Relaxed crystal structures

LuZnAsO (R-3m), relaxed in HSE06:
{"group": "R-3m", "cell": {"a": 3.916, "c": 30.612}, "sites": [["Lu", "6c", 0, 0, 0.3773], ["Zn", "6c", 0, 0, 0.1953], ["As", "6c", 0, 0, 0.109], ["O", "6c", 0, 0, 0.3064]]}

YZnAsS (P3m1), relaxed in HSE06:
{"group": "P3m1", "cell": {"a": 4.065, "c": 6.392}, "sites": [["Y", "1a", 0, 0, 0], ["As", "1b", "1/3", "2/3", 0.2765], ["Zn", "1c", "2/3", "1/3", 0.4157], ["S", "1c", "2/3", "1/3", 0.7837]]}

HoZnAsO (R-3m), relaxed in HSE06:
{"group": "R-3m", "cell": {"a": 3.941, "c": 30.798}, "sites": [["Ho", "6c", 0, 0, 0.3776], ["Zn", "6c", 0, 0, 0.1955], ["As", "6c", 0, 0, 0.1098], ["O", "6c", 0, 0, 0.3063]]}

DyZnAsO (R-3m), relaxed in HSE06:
{"group": "R-3m", "cell": {"a": 3.955, "c": 30.895}, "sites": [["Dy", "6c", 0, 0, 0.3778], ["Zn", "6c", 0, 0, 0.1955], ["As", "6c", 0, 0, 0.1101], ["O", "6c", 0, 0, 0.3063]]}

ScZnPO (R-3m), relaxed in HSE06:
{"group": "R-3m", "cell": {"a": 3.755, "c": 28.998}, "sites": [["Sc", "6c", 0, 0, 0.3765], ["Zn", "6c", 0, 0, 0.1965], ["P", "6c", 0, 0, 0.1075], ["O", "6c", 0, 0, 0.3065]]}

DyZnAsO (P4/nmm), relaxed in HSE06:
{"group": "P4/nmm", "origin": 2, "cell": {"a": 3.942, "c": 8.876}, "sites": [["Dy", "2c", 0.25, 0.25, 0.3793], ["Zn", "2a", 0.75, 0.25, 0], ["As", "2c", 0.25, 0.25, 0.8181], ["O", "2b", 0.75, 0.25, 0.5]]}

DyZnAsO (P63mc), relaxed in HSE06:
{"group": "P6_3mc", "cell": {"a": 3.934, "c": 10.57}, "sites": [["Dy", "2b", "1/3", "2/3", 0], ["As", "2b", "1/3", "2/3", 0.6923], ["Zn", "2a", 0, 0, 0.265], ["O", "2a", 0, 0, 0.4553]]}
